Relaxed structures from a DFT study of the reaction O-H* + WF6 → O-WF5* + HF (first ligand exchange) on amorphous SiO2 with 4.1 OH per nm²

They can include metastable forms, forms that only their symmetry keeps from distorting, and reference structures, such as a clean host or a free molecule. Many lattices were held, and may come from another functional. Learned potentials proposed many of the starting structures, and made any amorphous part.

A slab (6 F, 12 H, 60 O, 29 Si and 1 W atoms), relaxed in r2SCAN+rVV10 with the first 34 atoms held:
108
Lattice="12.0481 0 0 -0.1842 12.0409 0 0 0 27.5" pbc="T T F"
H 6.495 8.504 6
H 1.397 2.37 6.221
H 5.891 4.253 6.189
H 11.44 11.547 6.236
O 0.269 11.59 6.618
O 0.771 2.226 6.933
O 8.161 3.645 7.092
H 10.634 4.226 7.212
Si 6.606 3.958 7.436
Si 6.571 8.685 7.449
Si 0.771 0.764 7.654
O 7.192 10.182 7.744
H 2.94 4.14 7.884
Si 9.444 3.98 8.027
O 5.941 2.668 8.148
O 7.549 7.546 8.092
O 5.076 8.57 8.086
O 2.237 0.405 8.21
O 6.488 5.182 8.481
O 9.145 0.083 8.704
O 11.695 0.874 8.784
O 9.067 5.368 8.81
O 3.884 10.753 8.875
O 9.703 2.679 8.951
Si 7.654 6.183 8.968
Si 7.948 10.878 9
Si 3.326 0.06 9.346
Si 10.2 1.178 9.301
Si 4.285 9.267 9.312
O 8.806 9.659 9.647
O 2.968 8.441 9.835
O 6.863 11.426 10.101
O 5.329 9.28 10.562
O 2.308 11.819 10.685
Si 3.008 4.295 9.329
O 2.994 5.891 9.463
O 4.473 1.167 9.664
Si 5.361 2.523 9.668
O 4.383 3.756 9.987
O 1.808 3.574 10.148
O 7.331 6.411 10.542
Si 2.842 7.021 10.577
O 6.528 2.653 10.81
O 10.343 1.084 10.902
Si 9.2 9.477 11.215
O 1.401 6.794 11.287
O 11.74 3.26 11.548
O 10.695 9.981 11.479
O 4.13 7.028 11.578
Si 1.308 3.303 11.669
O 9 7.965 11.725
Si 7.108 11.491 11.707
O 9.063 3.185 11.762
Si 10.465 2.349 11.915
Si 4.954 8.402 11.911
O 7.944 0.877 12.029
Si 7.625 2.454 11.986
Si 7.653 7.09 11.966
Si 2.013 0.28 12.141
O 8.192 10.376 12.102
O 1.964 1.912 12.223
O 0.334 11.785 12.347
O 6.405 8.004 12.481
O 1.7 4.569 12.632
Si 1.168 6.109 12.748
O 5.868 11.333 12.739
Si 11.458 10.55 12.784
O 3.971 9.258 12.857
O 7.923 6.071 13.194
O 11.692 6.132 13.323
O 0.277 9.296 13.314
O 2.756 11.614 13.271
O 10.725 1.806 13.405
O 7.186 2.793 13.521
O 1.958 7.144 13.735
O 10.417 11.185 13.871
Si 3.357 10.269 13.965
Si 1.166 8.434 14.369
Si 5.928 11.318 14.391
Si 10.346 0.646 14.464
O 8.755 0.855 14.733
Si 8.166 6.552 14.736
Si 7.447 1.807 14.797
H 8.032 10.712 14.828
O 6.21 0.793 14.937
Si 11.231 6.522 14.853
O 9.708 7.035 14.855
O 2.281 9.478 14.891
O 7.137 10.363 14.92
O 4.559 10.701 14.941
H 7.188 8.613 15.107
O 7.167 7.658 15.308
O 0.109 7.765 15.403
O 7.905 5.248 15.701
O 11.439 5.177 15.727
O 11.205 0.749 15.815
H 7.665 3.778 15.869
O 7.533 2.797 16.103
H 10.933 1.404 16.469
H 7.74 5.484 16.625
H 11.347 5.204 16.682
F 7.938 0.71 17.37
F 9.632 2.441 17.494
F 7.81 4.215 18.134
F 6.083 2.538 18.161
W 7.912 2.335 18.276
F 7.396 1.173 19.618
F 8.917 2.871 19.733

A slab (6 F, 12 H, 60 O, 29 Si and 1 W atoms), relaxed in r2SCAN+rVV10 with the first 34 atoms held:
108
Lattice="12.0481 0 0 -0.1842 12.0409 0 0 0 27.5" pbc="T T F"
H 6.495 8.504 6
H 1.397 2.37 6.221
H 5.891 4.253 6.189
H 11.44 11.547 6.236
O 0.269 11.59 6.618
O 0.771 2.226 6.933
O 8.161 3.645 7.092
H 10.634 4.226 7.212
Si 6.606 3.958 7.436
Si 6.571 8.685 7.449
Si 0.771 0.764 7.654
O 7.192 10.182 7.744
H 2.94 4.14 7.884
Si 9.444 3.98 8.027
O 5.941 2.668 8.148
O 7.549 7.546 8.092
O 5.076 8.57 8.086
O 2.237 0.405 8.21
O 6.488 5.182 8.481
O 9.145 0.083 8.704
O 11.695 0.874 8.784
O 9.067 5.368 8.81
O 3.884 10.753 8.875
O 9.703 2.679 8.951
Si 7.654 6.183 8.968
Si 7.948 10.878 9
Si 3.326 0.06 9.346
Si 10.2 1.178 9.301
Si 4.285 9.267 9.312
O 8.806 9.659 9.647
O 2.968 8.441 9.835
O 6.863 11.426 10.101
O 5.329 9.28 10.562
O 2.308 11.819 10.685
Si 3.004 4.29 9.331
O 2.984 5.887 9.463
O 4.475 1.166 9.664
Si 5.364 2.522 9.675
O 4.382 3.756 9.987
O 1.805 3.567 10.151
O 7.32 6.423 10.534
Si 2.841 7.019 10.576
O 6.517 2.644 10.838
O 10.327 1.074 10.903
Si 9.216 9.484 11.209
O 1.403 6.794 11.294
O 10.712 9.979 11.474
O 11.733 3.24 11.556
O 4.138 7.019 11.567
Si 1.302 3.293 11.673
O 9.006 7.972 11.715
Si 7.104 11.478 11.706
O 9.049 3.167 11.781
Si 10.454 2.332 11.927
Si 7.652 7.109 11.949
Si 4.95 8.399 11.907
Si 7.611 2.444 12.026
Si 2.021 0.272 12.149
O 7.914 0.864 12.078
O 8.209 10.382 12.099
O 1.964 1.905 12.227
O 0.346 11.768 12.372
O 6.403 8.011 12.483
O 1.695 4.562 12.631
O 5.858 11.265 12.715
Si 1.171 6.105 12.754
O 3.946 9.238 12.847
Si 11.456 10.539 12.796
O 7.944 6.08 13.159
O 11.7 6.127 13.342
O 0.254 9.276 13.337
O 2.775 11.609 13.273
O 10.71 1.781 13.411
O 7.2 2.787 13.575
O 1.964 7.139 13.738
O 10.391 11.173 13.86
Si 3.356 10.253 13.964
Si 1.165 8.422 14.382
Si 5.941 11.253 14.366
Si 10.353 0.631 14.489
H 8.051 10.536 14.635
Si 8.206 6.536 14.702
O 8.78 0.867 14.828
Si 7.439 1.772 14.849
O 6.218 0.73 14.886
Si 11.247 6.503 14.878
O 9.723 7.039 14.886
O 2.273 9.477 14.891
O 7.15 10.287 14.875
O 4.574 10.646 14.936
H 7.121 8.511 15.126
O 7.143 7.553 15.308
H 7.41 4.467 15.398
O 0.13 7.739 15.428
O 8.085 5.141 15.577
O 11.419 5.146 15.73
O 11.277 0.723 15.794
O 7.41 2.711 16.172
H 10.924 1.189 16.562
H 8.675 4.718 16.59
H 11.166 5.083 16.655
F 9.13 4.21 17.437
F 9.521 1.847 17.632
F 7.447 0.75 17.679
W 7.813 2.539 18.053
F 6.804 4.1 18.07
F 6.499 2.084 19.268
F 8.723 3.023 19.581

A slab (6 F, 12 H, 60 O, 29 Si and 1 W atoms), relaxed in r2SCAN+rVV10 with the first 34 atoms held:
108
Lattice="12.0481 0 0 -0.1842 12.0409 0 0 0 27.5" pbc="T T F"
H 6.495 8.504 6
H 1.397 2.37 6.221
H 5.891 4.253 6.189
H 11.44 11.547 6.236
O 0.269 11.59 6.618
O 0.771 2.226 6.933
O 8.161 3.645 7.092
H 10.634 4.226 7.212
Si 6.606 3.958 7.436
Si 6.571 8.685 7.449
Si 0.771 0.764 7.654
O 7.192 10.182 7.744
H 2.94 4.14 7.884
Si 9.444 3.98 8.027
O 5.941 2.668 8.148
O 7.549 7.546 8.092
O 5.076 8.57 8.086
O 2.237 0.405 8.21
O 6.488 5.182 8.481
O 9.145 0.083 8.704
O 11.695 0.874 8.784
O 9.067 5.368 8.81
O 3.884 10.753 8.875
O 9.703 2.679 8.951
Si 7.654 6.183 8.968
Si 7.948 10.878 9
Si 3.326 0.06 9.346
Si 10.2 1.178 9.301
Si 4.285 9.267 9.312
O 8.806 9.659 9.647
O 2.968 8.441 9.835
O 6.863 11.426 10.101
O 5.329 9.28 10.562
O 2.308 11.819 10.685
Si 3.005 4.291 9.33
O 2.987 5.887 9.462
O 4.475 1.166 9.664
Si 5.364 2.522 9.675
O 4.382 3.755 9.988
O 1.804 3.568 10.15
O 7.321 6.423 10.534
Si 2.842 7.019 10.575
O 6.515 2.644 10.841
O 10.326 1.074 10.903
Si 9.216 9.483 11.209
O 1.404 6.793 11.291
O 10.714 9.977 11.468
O 11.732 3.24 11.556
O 4.139 7.02 11.567
Si 1.301 3.293 11.672
O 9.006 7.972 11.716
Si 7.104 11.476 11.706
O 9.049 3.167 11.778
Si 10.454 2.333 11.926
Si 7.652 7.109 11.95
Si 4.95 8.4 11.907
Si 7.611 2.444 12.028
Si 2.02 0.273 12.148
O 7.911 0.863 12.081
O 8.212 10.383 12.097
O 1.964 1.906 12.226
O 0.344 11.772 12.368
O 6.404 8.012 12.482
O 1.695 4.562 12.63
O 5.859 11.261 12.717
Si 1.17 6.105 12.751
O 3.945 9.239 12.846
Si 11.458 10.538 12.789
O 7.941 6.08 13.162
O 11.698 6.129 13.336
O 0.259 9.277 13.328
O 2.772 11.61 13.273
O 10.707 1.782 13.411
O 7.209 2.787 13.58
O 1.963 7.138 13.737
O 10.393 11.17 13.854
Si 3.354 10.254 13.963
Si 1.165 8.423 14.377
Si 5.939 11.253 14.367
Si 10.358 0.626 14.485
Si 8.203 6.536 14.706
H 8.05 10.578 14.709
O 8.784 0.855 14.829
O 6.219 0.732 14.883
Si 7.446 1.767 14.851
Si 11.248 6.503 14.873
O 9.723 7.033 14.887
O 2.272 9.477 14.891
O 7.146 10.291 14.887
O 4.571 10.649 14.936
H 7.132 8.521 15.125
O 7.149 7.563 15.31
H 7.41 4.466 15.38
O 0.126 7.743 15.421
O 8.069 5.147 15.587
O 11.433 5.146 15.724
O 11.292 0.714 15.784
O 7.42 2.7 16.178
H 10.955 1.195 16.549
H 8.671 4.711 16.601
H 11.19 5.085 16.651
F 9.132 4.205 17.436
F 9.545 1.839 17.611
F 7.477 0.721 17.658
W 7.834 2.509 18.054
F 6.808 4.055 18.101
F 6.547 2.023 19.286
F 8.76 2.992 19.572

A slab (6 F, 12 H, 60 O, 29 Si and 1 W atoms), relaxed in r2SCAN+rVV10 with the first 34 atoms held:
108
Lattice="12.0481 0 0 -0.1842 12.0409 0 0 0 27.5" pbc="T T F"
H 6.495 8.504 6
H 1.397 2.37 6.221
H 5.891 4.253 6.189
H 11.44 11.547 6.236
O 0.269 11.59 6.618
O 0.771 2.226 6.933
O 8.161 3.645 7.092
H 10.634 4.226 7.212
Si 6.606 3.958 7.436
Si 6.571 8.685 7.449
Si 0.771 0.764 7.654
O 7.192 10.182 7.744
H 2.94 4.14 7.884
Si 9.444 3.98 8.027
O 5.941 2.668 8.148
O 7.549 7.546 8.092
O 5.076 8.57 8.086
O 2.237 0.405 8.21
O 6.488 5.182 8.481
O 9.145 0.083 8.704
O 11.695 0.874 8.784
O 9.067 5.368 8.81
O 3.884 10.753 8.875
O 9.703 2.679 8.951
Si 7.654 6.183 8.968
Si 7.948 10.878 9
Si 3.326 0.06 9.346
Si 10.2 1.178 9.301
Si 4.285 9.267 9.312
O 8.806 9.659 9.647
O 2.968 8.441 9.835
O 6.863 11.426 10.101
O 5.329 9.28 10.562
O 2.308 11.819 10.685
Si 3.006 4.292 9.328
O 3 5.889 9.447
O 4.475 1.164 9.663
Si 5.36 2.522 9.67
O 4.38 3.754 9.989
O 1.804 3.573 10.148
O 7.328 6.423 10.537
Si 2.85 7.015 10.566
O 6.517 2.641 10.827
O 10.314 1.077 10.905
Si 9.209 9.479 11.213
O 1.409 6.786 11.269
O 11.732 3.24 11.546
O 10.697 9.996 11.484
O 4.145 7.012 11.558
Si 1.302 3.298 11.669
O 8.999 7.972 11.73
Si 7.096 11.474 11.702
O 9.04 3.168 11.776
Si 10.45 2.342 11.921
Si 4.952 8.393 11.905
Si 7.601 2.451 12.018
Si 7.654 7.09 11.967
Si 2.015 0.275 12.147
O 7.885 0.865 12.107
O 8.207 10.387 12.102
O 1.965 1.909 12.223
O 0.331 11.792 12.372
O 6.403 8.002 12.489
O 1.693 4.567 12.626
Si 1.167 6.113 12.734
O 5.841 11.226 12.688
O 3.937 9.228 12.839
Si 11.442 10.563 12.803
O 7.936 6.046 13.165
O 11.692 6.152 13.294
O 0.249 9.307 13.336
O 2.764 11.602 13.271
O 10.702 1.804 13.411
O 7.17 2.811 13.562
O 1.956 7.153 13.715
O 10.374 11.202 13.873
Si 3.343 10.241 13.958
Si 5.935 11.206 14.334
Si 1.15 8.426 14.37
Si 10.34 0.662 14.493
H 8.032 10.413 14.483
Si 8.212 6.445 14.731
O 6.208 0.696 14.821
Si 7.393 1.77 14.798
Si 11.247 6.488 14.847
O 7.151 10.255 14.847
O 8.779 0.948 14.862
O 9.719 7.008 14.858
O 2.263 9.472 14.891
O 4.569 10.625 14.929
H 7.087 8.4 15.13
O 7.126 7.452 15.336
O 0.109 7.743 15.4
O 8.194 5.087 15.647
H 7.401 4.541 15.697
O 11.489 5.138 15.681
O 11.27 0.733 15.801
O 7.24 2.597 16.213
H 11.151 1.45 16.43
H 11.061 5.072 16.554
H 9.066 5.107 16.98
F 7.402 0.388 17.602
F 9.738 5.126 17.667
F 9.257 2.216 17.853
W 7.41 2.184 18.036
F 5.588 2.103 18.28
F 7.357 3.973 18.456
F 7.672 1.721 19.799

A slab (6 F, 12 H, 60 O, 29 Si and 1 W atoms), relaxed in r2SCAN+rVV10 with the first 34 atoms held:
108
Lattice="12.0481 0 0 -0.1842 12.0409 0 0 0 27.5" pbc="T T F"
H 6.495 8.504 6
H 1.397 2.37 6.221
H 5.891 4.253 6.189
H 11.44 11.547 6.236
O 0.269 11.59 6.618
O 0.771 2.226 6.933
O 8.161 3.645 7.092
H 10.634 4.226 7.212
Si 6.606 3.958 7.436
Si 6.571 8.685 7.449
Si 0.771 0.764 7.654
O 7.192 10.182 7.744
H 2.94 4.14 7.884
Si 9.444 3.98 8.027
O 5.941 2.668 8.148
O 7.549 7.546 8.092
O 5.076 8.57 8.086
O 2.237 0.405 8.21
O 6.488 5.182 8.481
O 9.145 0.083 8.704
O 11.695 0.874 8.784
O 9.067 5.368 8.81
O 3.884 10.753 8.875
O 9.703 2.679 8.951
Si 7.654 6.183 8.968
Si 7.948 10.878 9
Si 3.326 0.06 9.346
Si 10.2 1.178 9.301
Si 4.285 9.267 9.312
O 8.806 9.659 9.647
O 2.968 8.441 9.835
O 6.863 11.426 10.101
O 5.329 9.28 10.562
O 2.308 11.819 10.685
Si 3.004 4.293 9.331
O 2.984 5.889 9.464
O 4.473 1.166 9.663
Si 5.362 2.522 9.673
O 4.38 3.755 9.987
O 1.802 3.577 10.154
O 7.314 6.438 10.527
Si 2.848 7.021 10.579
O 6.514 2.64 10.834
O 10.325 1.078 10.904
Si 9.215 9.478 11.209
O 1.411 6.794 11.304
O 10.707 9.992 11.476
O 11.73 3.246 11.559
O 4.145 7.019 11.568
Si 1.299 3.297 11.674
O 9.007 7.968 11.715
Si 7.105 11.473 11.703
O 9.042 3.166 11.776
Si 10.449 2.338 11.926
Si 4.961 8.397 11.909
Si 7.604 2.446 12.024
Si 7.659 7.093 11.957
Si 2.022 0.278 12.148
O 7.903 0.862 12.091
O 8.214 10.383 12.1
O 1.966 1.911 12.226
O 0.344 11.784 12.377
O 6.411 8.006 12.493
O 1.694 4.562 12.643
O 5.86 11.231 12.705
Si 1.178 6.108 12.763
O 3.945 9.234 12.843
Si 11.447 10.559 12.797
O 7.947 6.026 13.121
O 0.259 9.294 13.319
O 2.784 11.618 13.268
O 10.703 1.795 13.412
O 11.709 6.12 13.362
O 7.18 2.787 13.569
O 1.961 7.149 13.751
O 10.382 11.186 13.869
Si 3.367 10.261 13.956
Si 1.173 8.453 14.366
Si 5.962 11.203 14.354
Si 10.357 0.648 14.501
H 8.039 10.364 14.507
Si 8.244 6.354 14.702
Si 7.422 1.767 14.821
O 9.704 7.084 14.769
O 6.239 0.687 14.855
O 8.793 0.921 14.865
Si 11.218 6.591 14.858
O 2.278 9.498 14.887
O 7.152 10.221 14.863
O 4.584 10.633 14.936
H 7.042 8.225 15.172
O 7.112 7.279 15.366
O 0.126 7.795 15.421
O 8.455 4.981 15.507
H 7.732 4.389 15.731
O 11.307 0.724 15.789
O 11.396 5.334 15.903
O 7.266 2.623 16.216
H 11.186 1.526 16.322
H 10.576 3.976 16.292
F 10.333 3.118 16.637
H -0.028 5.489 16.619
F 6.076 0.909 17.822
F 8.618 1.395 18.129
W 7.094 2.43 18.074
F 5.551 3.446 18.072
F 8.066 3.96 18.389
F 6.913 2.169 19.892

A slab (6 F, 12 H, 60 O, 29 Si and 1 W atoms), relaxed in r2SCAN+rVV10 with the first 34 atoms held:
108
Lattice="12.0481 0 0 -0.1842 12.0409 0 0 0 27.5" pbc="T T F"
H 6.495 8.504 6
H 1.397 2.37 6.221
H 5.891 4.253 6.189
H 11.44 11.547 6.235
O 0.269 11.591 6.618
O 0.771 2.226 6.933
O 8.161 3.645 7.092
H 10.633 4.226 7.212
Si 6.606 3.958 7.436
Si 6.571 8.685 7.449
Si 0.771 0.764 7.654
O 7.192 10.182 7.743
H 2.94 4.14 7.884
Si 9.444 3.98 8.027
O 5.941 2.668 8.148
O 7.549 7.546 8.092
O 5.076 8.57 8.086
O 2.237 0.405 8.21
O 6.488 5.182 8.481
O 9.145 0.083 8.704
O 11.695 0.874 8.784
O 9.067 5.368 8.81
O 3.884 10.753 8.875
O 9.703 2.679 8.951
Si 7.654 6.183 8.968
Si 7.948 10.878 9
Si 3.326 0.06 9.347
Si 10.2 1.178 9.301
Si 4.285 9.267 9.312
O 8.806 9.659 9.647
O 2.968 8.441 9.835
O 6.863 11.426 10.101
O 5.329 9.28 10.562
O 2.308 11.819 10.685
Si 3.018 4.298 9.327
O 3.029 5.895 9.452
O 4.474 1.161 9.66
Si 5.363 2.514 9.667
O 4.384 3.745 9.993
O 1.803 3.598 10.144
O 7.313 6.428 10.53
Si 2.854 7.018 10.569
O 6.531 2.613 10.804
O 10.344 1.097 10.904
Si 9.195 9.472 11.217
O 1.407 6.776 11.261
O 11.732 3.283 11.548
O 10.673 10.013 11.508
O 4.135 7.029 11.579
Si 1.301 3.319 11.662
O 9 7.96 11.714
Si 7.102 11.488 11.704
O 9.04 3.182 11.766
Si 10.455 2.37 11.913
Si 4.962 8.401 11.914
Si 7.612 2.437 11.999
Si 7.657 7.076 11.965
Si 2.004 0.283 12.138
O 7.954 0.858 12.073
O 8.169 10.356 12.108
O 1.951 1.918 12.202
O 0.325 11.797 12.383
O 6.408 7.991 12.501
O 1.716 4.578 12.634
Si 1.181 6.127 12.74
O 5.85 11.315 12.714
Si 11.411 10.59 12.825
O 3.973 9.263 12.853
O 7.95 6.011 13.132
O 11.724 6.139 13.34
O 2.763 11.631 13.266
O 10.711 1.842 13.407
O 0.207 9.333 13.383
O 7.125 2.783 13.512
O 1.969 7.199 13.688
O 10.336 11.251 13.876
Si 3.358 10.278 13.958
F 3.801 2.887 14.267
Si 1.158 8.454 14.37
H 7.98 10.317 14.384
Si 5.943 11.259 14.362
Si 10.314 0.716 14.492
Si 8.294 6.335 14.705
O 9.718 7.127 14.733
Si 7.367 1.856 14.839
O 6.223 0.728 14.92
O 8.781 1.071 14.9
F 1.228 2.795 14.88
Si 11.223 6.554 14.862
O 2.272 9.503 14.881
O 7.135 10.269 14.851
O 4.562 10.688 14.942
H 7.004 8.129 15.201
O 7.13 7.194 15.413
O 0.157 7.74 15.423
O 8.584 4.968 15.515
F 2.71 4.805 15.647
O 11.275 0.767 15.79
W 2.798 2.978 15.804
H 7.912 4.316 15.796
O 11.31 5.279 15.851
F 2.916 1.152 15.972
H 10.432 4.883 15.988
O 7.217 2.819 16.147
H 11.235 1.541 16.356
H 6.346 2.846 16.562
F 4.385 3.142 16.769
F 1.873 3.054 17.39

A slab (6 F, 12 H, 60 O, 29 Si and 1 W atoms), relaxed in r2SCAN+rVV10 with the first 34 atoms held:
108
Lattice="12.0481 0 0 -0.1842 12.0409 0 0 0 27.5" pbc="T T F"
H 6.495 8.504 6
H 1.397 2.37 6.221
H 5.891 4.253 6.189
H 11.44 11.547 6.235
O 0.269 11.591 6.618
O 0.771 2.226 6.933
O 8.161 3.645 7.092
H 10.633 4.226 7.212
Si 6.606 3.958 7.436
Si 6.571 8.685 7.449
Si 0.771 0.764 7.654
O 7.192 10.182 7.743
H 2.94 4.14 7.884
Si 9.444 3.98 8.027
O 5.941 2.668 8.148
O 7.549 7.546 8.092
O 5.076 8.57 8.086
O 2.237 0.405 8.21
O 6.488 5.182 8.481
O 9.145 0.083 8.704
O 11.695 0.874 8.784
O 9.067 5.368 8.81
O 3.884 10.753 8.875
O 9.703 2.679 8.951
Si 7.654 6.183 8.968
Si 7.948 10.878 9
Si 3.326 0.06 9.347
Si 10.2 1.178 9.301
Si 4.285 9.267 9.312
O 8.806 9.659 9.647
O 2.968 8.441 9.835
O 6.863 11.426 10.101
O 5.329 9.28 10.562
O 2.308 11.819 10.685
Si 3.016 4.289 9.328
O 3.008 5.886 9.453
O 4.472 1.164 9.661
Si 5.367 2.515 9.669
O 4.387 3.749 9.991
O 1.811 3.574 10.148
O 7.324 6.418 10.537
Si 2.855 7.017 10.565
O 6.536 2.623 10.801
O 10.354 1.097 10.904
Si 9.195 9.476 11.218
O 1.408 6.789 11.265
O 10.675 10.009 11.514
O 11.735 3.28 11.555
O 4.14 7.021 11.569
Si 1.305 3.304 11.667
O 9.006 7.961 11.714
Si 7.103 11.491 11.705
O 9.045 3.182 11.777
Si 10.456 2.366 11.916
Si 4.965 8.394 11.909
O 7.964 0.861 12.039
Si 7.61 2.436 12.006
Si 7.662 7.08 11.966
Si 2.012 0.274 12.144
O 8.171 10.358 12.108
O 1.947 1.909 12.228
O 0.338 11.777 12.392
O 6.412 7.993 12.491
O 1.717 4.573 12.626
Si 1.188 6.118 12.73
O 5.855 11.323 12.721
Si 11.417 10.578 12.833
O 3.974 9.241 12.857
O 7.952 6.043 13.165
O 11.722 6.124 13.329
O 2.781 11.609 13.252
O 10.727 1.837 13.41
O 0.202 9.308 13.389
O 7.115 2.77 13.509
O 1.968 7.172 13.702
O 10.359 11.239 13.9
Si 3.37 10.264 13.957
Si 1.167 8.44 14.371
H 7.999 10.4 14.448
Si 5.943 11.28 14.374
Si 10.286 0.719 14.484
F 3.751 2.703 14.543
Si 8.252 6.44 14.728
O 8.726 0.961 14.811
Si 11.208 6.567 14.827
O 9.72 7.163 14.76
O 6.203 0.737 14.937
Si 7.356 1.867 14.866
O 2.276 9.491 14.88
O 7.132 10.274 14.855
O 4.566 10.677 14.943
H 7.03 8.311 15.136
F 1.364 3.449 15.336
O 7.124 7.375 15.373
O 0.162 7.717 15.425
F 2.158 0.976 15.631
O 8.368 5.082 15.618
H 11.817 4.577 15.729
O 11.216 0.985 15.783
O 11.132 5.255 15.794
H 9.285 4.895 15.894
W 2.834 2.61 16.13
H 7.526 3.708 16.064
O 7.241 2.776 16.171
H 11.035 0.502 16.592
F 3.481 4.267 16.586
F 4.225 1.802 16.989
F 1.846 2.552 17.683

A slab (6 F, 12 H, 60 O, 29 Si and 1 W atoms), relaxed in r2SCAN+rVV10 with the first 34 atoms held:
108
Lattice="12.0481 0 0 -0.1842 12.0409 0 0 0 27.5" pbc="T T F"
H 6.495 8.504 6
H 1.397 2.37 6.221
H 5.891 4.253 6.189
H 11.44 11.547 6.235
O 0.269 11.591 6.618
O 0.771 2.226 6.933
O 8.161 3.645 7.092
H 10.633 4.226 7.212
Si 6.606 3.958 7.436
Si 6.571 8.685 7.449
Si 0.771 0.764 7.654
O 7.192 10.182 7.743
H 2.94 4.14 7.884
Si 9.444 3.98 8.027
O 5.941 2.668 8.148
O 7.549 7.546 8.092
O 5.076 8.57 8.086
O 2.237 0.405 8.21
O 6.488 5.182 8.481
O 9.145 0.083 8.704
O 11.695 0.874 8.784
O 9.067 5.368 8.81
O 3.884 10.753 8.875
O 9.703 2.679 8.951
Si 7.654 6.183 8.968
Si 7.948 10.878 9
Si 3.326 0.06 9.347
Si 10.2 1.178 9.301
Si 4.285 9.267 9.312
O 8.806 9.659 9.647
O 2.968 8.441 9.835
O 6.863 11.426 10.101
O 5.329 9.28 10.562
O 2.308 11.819 10.685
Si 3.017 4.292 9.327
O 3.01 5.889 9.452
O 4.472 1.164 9.661
Si 5.367 2.515 9.67
O 4.387 3.749 9.991
O 1.809 3.582 10.147
O 7.32 6.42 10.535
Si 2.853 7.017 10.565
O 6.532 2.622 10.81
O 10.35 1.095 10.903
Si 9.196 9.473 11.215
O 1.404 6.786 11.264
O 11.73 3.279 11.547
O 10.681 10 11.5
O 4.136 7.022 11.57
Si 1.3 3.307 11.663
O 9.002 7.959 11.715
Si 7.105 11.489 11.705
O 9.042 3.179 11.784
Si 10.454 2.364 11.915
Si 4.96 8.396 11.909
O 7.964 0.859 12.041
Si 7.608 2.432 12.014
Si 7.657 7.08 11.965
Si 2.014 0.279 12.145
O 8.176 10.357 12.106
O 1.95 1.914 12.221
O 0.339 11.778 12.384
O 6.406 7.991 12.494
O 1.703 4.573 12.63
Si 1.181 6.121 12.732
O 5.861 11.318 12.724
O 3.964 9.248 12.848
Si 11.421 10.574 12.817
O 7.947 6.039 13.161
O 11.719 6.137 13.339
O 2.776 11.622 13.266
O 10.737 1.83 13.405
O 0.21 9.307 13.375
O 7.119 2.758 13.523
O 1.969 7.182 13.695
O 10.356 11.225 13.88
Si 3.372 10.272 13.956
F 4.262 5.33 14.27
Si 1.172 8.451 14.366
H 8.011 10.383 14.448
Si 5.955 11.266 14.377
Si 10.306 0.705 14.474
Si 8.253 6.434 14.722
O 8.751 0.954 14.819
Si 11.208 6.589 14.835
O 9.714 7.17 14.754
O 7.141 10.248 14.847
Si 7.376 1.85 14.877
O 2.275 9.504 14.88
O 4.578 10.661 14.939
O 6.232 0.715 14.954
H 7.03 8.299 15.132
O 7.112 7.36 15.364
O 0.167 7.736 15.426
F 1.994 4.835 15.547
O 8.381 5.074 15.607
F 3.986 3.193 15.686
O 11.265 0.94 15.757
O 11.124 5.295 15.825
H 11.912 4.754 15.945
H 9.295 4.894 15.892
W 3.798 4.989 16.012
H 7.551 3.693 16.075
O 7.274 2.759 16.184
F 3.516 6.786 16.283
H 11.109 0.427 16.552
F 5.533 5.13 16.559
F 3.301 4.64 17.749

A slab (6 F, 12 H, 60 O, 29 Si and 1 W atoms), relaxed in r2SCAN+rVV10 with the first 34 atoms held:
108
Lattice="12.0481 0 0 -0.1842 12.0409 0 0 0 27.5" pbc="T T F"
H 6.495 8.504 6
H 1.397 2.37 6.221
H 5.891 4.253 6.189
H 11.44 11.547 6.236
O 0.269 11.59 6.618
O 0.771 2.226 6.933
O 8.161 3.645 7.092
H 10.634 4.226 7.212
Si 6.606 3.958 7.436
Si 6.571 8.685 7.449
Si 0.771 0.764 7.654
O 7.192 10.182 7.744
H 2.94 4.14 7.884
Si 9.444 3.98 8.027
O 5.941 2.668 8.148
O 7.549 7.546 8.092
O 5.076 8.57 8.086
O 2.237 0.405 8.21
O 6.488 5.182 8.481
O 9.145 0.083 8.704
O 11.695 0.874 8.784
O 9.067 5.368 8.81
O 3.884 10.753 8.875
O 9.703 2.679 8.951
Si 7.654 6.183 8.968
Si 7.948 10.878 9
Si 3.326 0.06 9.346
Si 10.2 1.178 9.301
Si 4.285 9.267 9.312
O 8.806 9.659 9.647
O 2.968 8.441 9.835
O 6.863 11.426 10.101
O 5.329 9.28 10.562
O 2.308 11.819 10.685
Si 3.016 4.292 9.327
O 3.011 5.889 9.452
O 4.472 1.164 9.66
Si 5.366 2.516 9.671
O 4.385 3.749 9.991
O 1.807 3.584 10.147
O 7.32 6.42 10.535
Si 2.854 7.017 10.565
O 6.53 2.623 10.811
O 10.35 1.095 10.903
Si 9.197 9.474 11.216
O 1.406 6.785 11.265
O 11.731 3.279 11.547
O 10.681 10.001 11.501
O 4.137 7.023 11.571
Si 1.301 3.308 11.664
O 9.003 7.96 11.716
Si 7.105 11.49 11.705
O 9.041 3.181 11.777
Si 10.453 2.366 11.913
Si 4.961 8.396 11.909
O 7.962 0.86 12.044
Si 7.608 2.434 12.013
Si 7.657 7.081 11.964
Si 2.013 0.28 12.144
O 8.177 10.36 12.105
O 1.952 1.915 12.22
O 0.336 11.784 12.382
O 6.407 7.991 12.494
O 1.704 4.574 12.632
Si 1.184 6.122 12.734
O 5.861 11.315 12.723
O 3.965 9.249 12.848
Si 11.423 10.576 12.816
O 7.95 6.04 13.16
O 11.722 6.14 13.342
O 2.774 11.623 13.267
O 10.729 1.834 13.404
O 0.218 9.312 13.371
O 7.127 2.763 13.524
O 1.973 7.182 13.697
O 10.358 11.225 13.883
Si 3.375 10.274 13.955
F 4.305 5.361 14.3
Si 1.177 8.454 14.364
Si 5.957 11.268 14.376
Si 10.308 0.706 14.474
H 8.017 10.397 14.47
Si 8.257 6.433 14.72
O 8.754 0.954 14.825
Si 11.212 6.594 14.838
O 9.716 7.171 14.755
O 6.231 0.72 14.947
Si 7.379 1.852 14.877
O 2.281 9.503 14.881
O 7.141 10.252 14.851
O 4.579 10.666 14.939
H 7.03 8.295 15.13
O 7.114 7.356 15.366
O 0.168 7.746 15.425
F 2.018 4.877 15.556
O 8.388 5.072 15.603
F 4.008 3.229 15.713
O 11.274 0.949 15.75
O 11.135 5.305 15.834
H 9.3 4.897 15.897
H 11.931 4.779 15.967
W 3.819 5.025 16.037
H 7.554 3.691 16.078
O 7.27 2.76 16.185
F 3.544 6.824 16.296
H 11.186 0.382 16.519
F 5.547 5.158 16.605
F 3.303 4.68 17.77
